Relaxed crystal structures

MnCu3Si8P12 (P1), relaxed in r2SCAN:
{"group": "P1", "cell": {"a": 6.413, "b": 6.398, "c": 11.155, "alpha": 90, "beta": 89.98, "gamma": 108.38}, "sites": [["Mn", "1a", 0.4944, 1.003, 0.416], ["Cu", "1a", 0.0024, 0.4997, 0.0852], ["Cu", "1a", 0.0017, -0.0014, 0.9148], ["Cu", "1a", 0.5043, 0.5039, 0.5861], ["Si", "1a", 0.5002, 0.5058, 0.2476], ["Si", "1a", 0.9897, -0.0011, 0.2474], ["Si", "1a", 0.0155, 0.506, 0.4169], ["Si", "1a", 0.5195, 0.0032, 0.0806], ["Si", "1a", 0.9961, 0.5017, 0.752], ["Si", "1a", 0.4973, 0.001, 0.7537], ["Si", "1a", 0.518, 0.5034, 0.917], ["Si", "1a", 0.0136, 0.0018, 0.5857], ["P", "1a", 0.3795, 0.6162, 0.4151], ["P", "1a", 0.8817, 0.1277, 0.0824], ["P", "1a", 0.3688, 0.1284, 0.2384], ["P", "1a", 0.8759, 0.6233, 0.2515], ["P", "1a", 0.3743, 0.6279, 0.0802], ["P", "1a", 0.8823, 0.128, 0.4186], ["P", "1a", 0.882, 0.6265, 0.9168], ["P", "1a", 0.3764, 0.132, 0.5937], ["P", "1a", 0.8746, 0.1233, 0.7494], ["P", "1a", 0.3752, 0.6236, 0.753], ["P", "1a", 0.8754, 0.6261, 0.5827], ["P", "1a", 0.3729, 0.1264, 0.9193]]}

MoCu3Si8P12 (P1), relaxed in r2SCAN:
{"group": "P1", "cell": {"a": 6.424, "b": 6.391, "c": 11.181, "alpha": 90, "beta": 90.13, "gamma": 108.86}, "sites": [["Mo", "1a", 0.4846, 0.9901, 0.4188], ["Cu", "1a", 0.0027, 0.501, 0.0853], ["Cu", "1a", 0.0023, -0.0001, 0.9149], ["Cu", "1a", 0.5033, 0.5043, 0.5854], ["Si", "1a", 0.5019, 0.5034, 0.245], ["Si", "1a", 0.9896, 0.0006, 0.2484], ["Si", "1a", 0.0071, 0.504, 0.4176], ["Si", "1a", 0.5227, 0.0024, 0.0828], ["Si", "1a", 0.9948, 0.5027, 0.7525], ["Si", "1a", 0.4988, 0.0047, 0.7556], ["Si", "1a", 0.5179, 0.5031, 0.9173], ["Si", "1a", 0.01, 0.0046, 0.5838], ["P", "1a", 0.3766, 0.6089, 0.4139], ["P", "1a", 0.8851, 0.1277, 0.0824], ["P", "1a", 0.3728, 0.12, 0.244], ["P", "1a", 0.8765, 0.6241, 0.2512], ["P", "1a", 0.3751, 0.6276, 0.0797], ["P", "1a", 0.8634, 0.1206, 0.4176], ["P", "1a", 0.8826, 0.6274, 0.9172], ["P", "1a", 0.3755, 0.1317, 0.5929], ["P", "1a", 0.8756, 0.1233, 0.7499], ["P", "1a", 0.3759, 0.623, 0.7529], ["P", "1a", 0.8758, 0.6277, 0.5835], ["P", "1a", 0.3737, 0.1259, 0.9213]]}

VCu3Si8P12 (P1), relaxed in r2SCAN:
{"group": "P1", "cell": {"a": 6.425, "b": 6.37, "c": 11.231, "alpha": 90.18, "beta": 90.06, "gamma": 108.87}, "sites": [["V", "1a", 0.4951, 1.0177, 0.4224], ["Cu", "1a", 0.0019, 0.5029, 0.0854], ["Cu", "1a", -0.0021, 0.001, 0.9166], ["Cu", "1a", 0.5037, 0.5041, 0.583], ["Si", "1a", 0.499, 0.5055, 0.2472], ["Si", "1a", 0.9914, 0.0024, 0.2486], ["Si", "1a", 0.0191, 0.5121, 0.4176], ["Si", "1a", 0.5182, 0.0048, 0.0821], ["Si", "1a", 0.9943, 0.5022, 0.7526], ["Si", "1a", 0.4962, 0.0032, 0.7586], ["Si", "1a", 0.5169, 0.5028, 0.9174], ["Si", "1a", 0.0121, 0.0032, 0.5863], ["P", "1a", 0.3845, 0.6255, 0.4138], ["P", "1a", 0.8805, 0.1285, 0.0844], ["P", "1a", 0.3689, 0.1231, 0.2404], ["P", "1a", 0.8773, 0.6248, 0.2521], ["P", "1a", 0.3742, 0.6273, 0.0802], ["P", "1a", 0.8877, 0.13, 0.4201], ["P", "1a", 0.8815, 0.6269, 0.9172], ["P", "1a", 0.3722, 0.1312, 0.6017], ["P", "1a", 0.8723, 0.122, 0.7509], ["P", "1a", 0.3759, 0.6217, 0.7525], ["P", "1a", 0.8762, 0.6263, 0.583], ["P", "1a", 0.3694, 0.1244, 0.9225]]}

MnCu3Si8P12 (P1), relaxed in HSEsol:
{"group": "P1", "cell": {"a": 6.367, "b": 6.338, "c": 11.125, "alpha": 90.05, "beta": 89.96, "gamma": 106.73}, "sites": [["Mn", "1a", 0.4972, 1.0016, 0.4196], ["Cu", "1a", 0.005, 0.4993, 0.0845], ["Cu", "1a", 0.003, -0.002, 0.9173], ["Cu", "1a", 0.5074, 0.5037, 0.5859], ["Si", "1a", 0.5032, 0.5032, 0.2451], ["Si", "1a", 0.9924, -0.0052, 0.2483], ["Si", "1a", 0.0167, 0.5068, 0.4165], ["Si", "1a", 0.5201, 0.0017, 0.0819], ["Si", "1a", 0.9988, 0.4983, 0.7522], ["Si", "1a", 0.4987, -0.0038, 0.7576], ["Si", "1a", 0.5204, 0.5024, 0.916], ["Si", "1a", 0.0145, 0.0001, 0.5903], ["P", "1a", 0.3777, 0.6095, 0.4131], ["P", "1a", 0.8794, 0.1273, 0.0859], ["P", "1a", 0.3658, 0.13, 0.2384], ["P", "1a", 0.8751, 0.6236, 0.2519], ["P", "1a", 0.376, 0.6292, 0.0794], ["P", "1a", 0.8935, 0.1322, 0.4207], ["P", "1a", 0.881, 0.6256, 0.9154], ["P", "1a", 0.3734, 0.1324, 0.5998], ["P", "1a", 0.8714, 0.1241, 0.7512], ["P", "1a", 0.3739, 0.6237, 0.7539], ["P", "1a", 0.8778, 0.6271, 0.5835], ["P", "1a", 0.3737, 0.1284, 0.9213]]}

CrCu3Si8P12 (P1), relaxed in r2SCAN:
{"group": "P1", "cell": {"a": 6.418, "b": 6.41, "c": 11.182, "alpha": 90.1, "beta": 89.88, "gamma": 108.97}, "sites": [["Cr", "1a", 0.497, 1.003, 0.4132], ["Cu", "1a", 0.0007, 0.5006, 0.0849], ["Cu", "1a", -0.001, 0, 0.9148], ["Cu", "1a", 0.5049, 0.5037, 0.5873], ["Si", "1a", 0.4966, 0.5038, 0.2483], ["Si", "1a", 0.9908, 0.0011, 0.247], ["Si", "1a", 0.0173, 0.5058, 0.4172], ["Si", "1a", 0.5161, 0.0038, 0.0794], ["Si", "1a", 0.9951, 0.5024, 0.7518], ["Si", "1a", 0.4954, 0.0027, 0.7531], ["Si", "1a", 0.5168, 0.5037, 0.9176], ["Si", "1a", 0.0182, 0.0034, 0.5852], ["P", "1a", 0.3805, 0.6132, 0.4165], ["P", "1a", 0.8797, 0.1277, 0.0828], ["P", "1a", 0.3682, 0.1264, 0.2372], ["P", "1a", 0.876, 0.6224, 0.252], ["P", "1a", 0.3737, 0.6274, 0.0807], ["P", "1a", 0.8887, 0.129, 0.4194], ["P", "1a", 0.8819, 0.6272, 0.9167], ["P", "1a", 0.3802, 0.1318, 0.5927], ["P", "1a", 0.8745, 0.1226, 0.7488], ["P", "1a", 0.3761, 0.6236, 0.7536], ["P", "1a", 0.8768, 0.6263, 0.5824], ["P", "1a", 0.3717, 0.1263, 0.9187]]}

FeCu3Si8P12 (P1), relaxed in r2SCAN:
{"group": "P1", "cell": {"a": 6.397, "b": 6.385, "c": 11.114, "alpha": 90.02, "beta": 89.97, "gamma": 109.08}, "sites": [["Fe", "1a", 0.4978, 0.9976, 0.4144], ["Cu", "1a", 0.0007, 0.5006, 0.0856], ["Cu", "1a", 0.0011, 0.0003, 0.9142], ["Cu", "1a", 0.5007, 0.5006, 0.5851], ["Si", "1a", 0.4959, 0.5031, 0.2495], ["Si", "1a", 0.9933, 0.0032, 0.2491], ["Si", "1a", 0.0134, 0.504, 0.4176], ["Si", "1a", 0.5184, 0.0045, 0.0825], ["Si", "1a", 0.9949, 0.5034, 0.7511], ["Si", "1a", 0.4966, 0.0039, 0.7501], ["Si", "1a", 0.5171, 0.5044, 0.9173], ["Si", "1a", 0.0162, 0.0055, 0.5823], ["P", "1a", 0.3805, 0.6249, 0.4161], ["P", "1a", 0.8832, 0.1274, 0.0829], ["P", "1a", 0.3753, 0.1225, 0.248], ["P", "1a", 0.8754, 0.6232, 0.2522], ["P", "1a", 0.3736, 0.6267, 0.081], ["P", "1a", 0.8685, 0.1248, 0.4186], ["P", "1a", 0.8826, 0.6274, 0.9168], ["P", "1a", 0.3829, 0.1265, 0.5834], ["P", "1a", 0.8766, 0.1234, 0.7479], ["P", "1a", 0.3757, 0.6227, 0.7523], ["P", "1a", 0.8738, 0.6272, 0.5822], ["P", "1a", 0.3738, 0.1259, 0.919]]}

CoCu3Si8P12 (P1), relaxed in r2SCAN:
{"group": "P1", "cell": {"a": 6.386, "b": 6.375, "c": 11.108, "alpha": 89.74, "beta": 90.38, "gamma": 109.24}, "sites": [["Co", "1a", 0.4967, 1.0037, 0.4237], ["Cu", "1a", 0.0012, 0.5006, 0.0863], ["Cu", "1a", 0.0004, 0.0008, 0.914], ["Cu", "1a", 0.4997, 0.5068, 0.5833], ["Si", "1a", 0.4964, 0.5001, 0.2504], ["Si", "1a", 0.9995, 0.0035, 0.2496], ["Si", "1a", 0.0158, 0.5047, 0.4174], ["Si", "1a", 0.5201, 0.0038, 0.0852], ["Si", "1a", 0.9933, 0.503, 0.7513], ["Si", "1a", 0.4925, 0.0044, 0.7514], ["Si", "1a", 0.5172, 0.5044, 0.9177], ["Si", "1a", 0.0094, 0.0047, 0.5815], ["P", "1a", 0.3845, 0.6348, 0.4133], ["P", "1a", 0.8861, 0.1272, 0.0832], ["P", "1a", 0.3829, 0.1173, 0.2528], ["P", "1a", 0.8763, 0.6236, 0.2522], ["P", "1a", 0.3747, 0.6248, 0.0814], ["P", "1a", 0.8658, 0.1232, 0.4152], ["P", "1a", 0.883, 0.6274, 0.9168], ["P", "1a", 0.3751, 0.1321, 0.5864], ["P", "1a", 0.8724, 0.1226, 0.7475], ["P", "1a", 0.3745, 0.6233, 0.752], ["P", "1a", 0.8734, 0.6263, 0.5814], ["P", "1a", 0.3736, 0.1257, 0.9207]]}

RuCu3Si8P12 (P1), relaxed in r2SCAN:
{"group": "P1", "cell": {"a": 6.457, "b": 6.319, "c": 11.132, "alpha": 90.25, "beta": 90.65, "gamma": 109.09}, "sites": [["Ru", "1a", 0.5139, 1.0253, 0.4253], ["Cu", "1a", 0.0054, 0.5059, 0.0856], ["Cu", "1a", -0.0007, 0.0029, 0.9142], ["Cu", "1a", 0.4983, 0.4964, 0.5799], ["Si", "1a", 0.5018, 0.508, 0.2516], ["Si", "1a", 1.0042, 0.0073, 0.2468], ["Si", "1a", 0.0204, 0.5135, 0.4173], ["Si", "1a", 0.5232, 0.0084, 0.0857], ["Si", "1a", 0.991, 0.5015, 0.7517], ["Si", "1a", 0.4901, 0.0022, 0.7534], ["Si", "1a", 0.5171, 0.5028, 0.9173], ["Si", "1a", 0.0007, 0.0033, 0.5842], ["P", "1a", 0.389, 0.651, 0.4169], ["P", "1a", 0.885, 0.1297, 0.0828], ["P", "1a", 0.3819, 0.1193, 0.2526], ["P", "1a", 0.8783, 0.6269, 0.2519], ["P", "1a", 0.3761, 0.627, 0.0814], ["P", "1a", 0.885, 0.1301, 0.4139], ["P", "1a", 0.8806, 0.6274, 0.9168], ["P", "1a", 0.3615, 0.1199, 0.5894], ["P", "1a", 0.8651, 0.1201, 0.7492], ["P", "1a", 0.3715, 0.616, 0.7505], ["P", "1a", 0.8709, 0.6239, 0.5815], ["P", "1a", 0.3689, 0.1227, 0.9221]]}

ReCu3Si8P12 (P1), relaxed in r2SCAN:
{"group": "P1", "cell": {"a": 6.427, "b": 6.39, "c": 11.121, "alpha": 89.49, "beta": 90.24, "gamma": 108.96}, "sites": [["Re", "1a", 0.4884, 0.9738, 0.4181], ["Cu", "1a", 0.0016, 0.4995, 0.0855], ["Cu", "1a", 0.0022, 0.0009, 0.9141], ["Cu", "1a", 0.503, 0.5095, 0.5857], ["Si", "1a", 0.5003, 0.4975, 0.2457], ["Si", "1a", 0.9916, -0.0004, 0.2492], ["Si", "1a", 0.0018, 0.5012, 0.4181], ["Si", "1a", 0.522, 0.0007, 0.0836], ["Si", "1a", 0.9949, 0.5044, 0.7525], ["Si", "1a", 0.4984, 0.0102, 0.7517], ["Si", "1a", 0.5177, 0.5045, 0.917], ["Si", "1a", 0.0139, 0.0081, 0.5821], ["P", "1a", 0.3678, 0.6012, 0.4128], ["P", "1a", 0.885, 0.1264, 0.0822], ["P", "1a", 0.3763, 0.1103, 0.2505], ["P", "1a", 0.8749, 0.6224, 0.2507], ["P", "1a", 0.3739, 0.6245, 0.08], ["P", "1a", 0.8601, 0.1185, 0.4167], ["P", "1a", 0.8823, 0.6285, 0.917], ["P", "1a", 0.3821, 0.1344, 0.5816], ["P", "1a", 0.8759, 0.1251, 0.7482], ["P", "1a", 0.3755, 0.627, 0.7526], ["P", "1a", 0.8758, 0.6306, 0.5834], ["P", "1a", 0.3733, 0.1274, 0.92]]}

WCu3Si8P12 (P1), relaxed in r2SCAN:
{"group": "P1", "cell": {"a": 6.432, "b": 6.392, "c": 11.179, "alpha": 90.07, "beta": 90.09, "gamma": 108.92}, "sites": [["W", "1a", 0.4859, 0.9891, 0.4178], ["Cu", "1a", 0.0028, 0.5012, 0.0851], ["Cu", "1a", 0.0024, -0.0002, 0.9144], ["Cu", "1a", 0.5031, 0.5027, 0.5856], ["Si", "1a", 0.5024, 0.5037, 0.2446], ["Si", "1a", 0.9883, 0.0002, 0.2476], ["Si", "1a", 0.0063, 0.5055, 0.4177], ["Si", "1a", 0.5228, 0.0023, 0.0824], ["Si", "1a", 0.9945, 0.5027, 0.7525], ["Si", "1a", 0.4996, 0.0043, 0.7554], ["Si", "1a", 0.5179, 0.5026, 0.9171], ["Si", "1a", 0.0099, 0.0044, 0.5834], ["P", "1a", 0.3763, 0.608, 0.4142], ["P", "1a", 0.8848, 0.1279, 0.0819], ["P", "1a", 0.3723, 0.119, 0.2443], ["P", "1a", 0.8763, 0.6241, 0.2509], ["P", "1a", 0.3751, 0.6275, 0.0795], ["P", "1a", 0.8637, 0.1209, 0.4172], ["P", "1a", 0.8824, 0.6274, 0.9173], ["P", "1a", 0.3758, 0.1289, 0.5913], ["P", "1a", 0.8759, 0.1233, 0.7496], ["P", "1a", 0.3756, 0.6221, 0.7529], ["P", "1a", 0.8753, 0.6278, 0.5838], ["P", "1a", 0.3734, 0.1254, 0.9209]]}

CrCu3Si8P12 (P1), relaxed in HSEsol:
{"group": "P1", "cell": {"a": 6.383, "b": 6.367, "c": 11.146, "alpha": 90.07, "beta": 89.87, "gamma": 108.85}, "sites": [["Cr", "1a", 0.4968, 1.0053, 0.4136], ["Cu", "1a", 0.0013, 0.5017, 0.0847], ["Cu", "1a", -0.0006, 0.001, 0.9148], ["Cu", "1a", 0.5065, 0.5069, 0.587], ["Si", "1a", 0.4963, 0.5032, 0.2475], ["Si", "1a", 0.9906, 0.001, 0.2476], ["Si", "1a", 0.0187, 0.5055, 0.4168], ["Si", "1a", 0.5171, 0.0038, 0.0793], ["Si", "1a", 0.9954, 0.502, 0.751], ["Si", "1a", 0.4951, 0.0026, 0.7536], ["Si", "1a", 0.5179, 0.5039, 0.9173], ["Si", "1a", 0.0194, 0.0039, 0.5853], ["P", "1a", 0.3808, 0.6129, 0.4149], ["P", "1a", 0.8796, 0.1274, 0.0839], ["P", "1a", 0.3672, 0.1263, 0.2359], ["P", "1a", 0.8754, 0.6224, 0.2529], ["P", "1a", 0.3756, 0.6276, 0.08], ["P", "1a", 0.8899, 0.1291, 0.4198], ["P", "1a", 0.882, 0.6266, 0.9153], ["P", "1a", 0.3803, 0.1334, 0.5944], ["P", "1a", 0.8735, 0.1225, 0.7477], ["P", "1a", 0.3755, 0.6239, 0.7545], ["P", "1a", 0.8795, 0.6269, 0.5817], ["P", "1a", 0.3733, 0.1268, 0.9191]]}
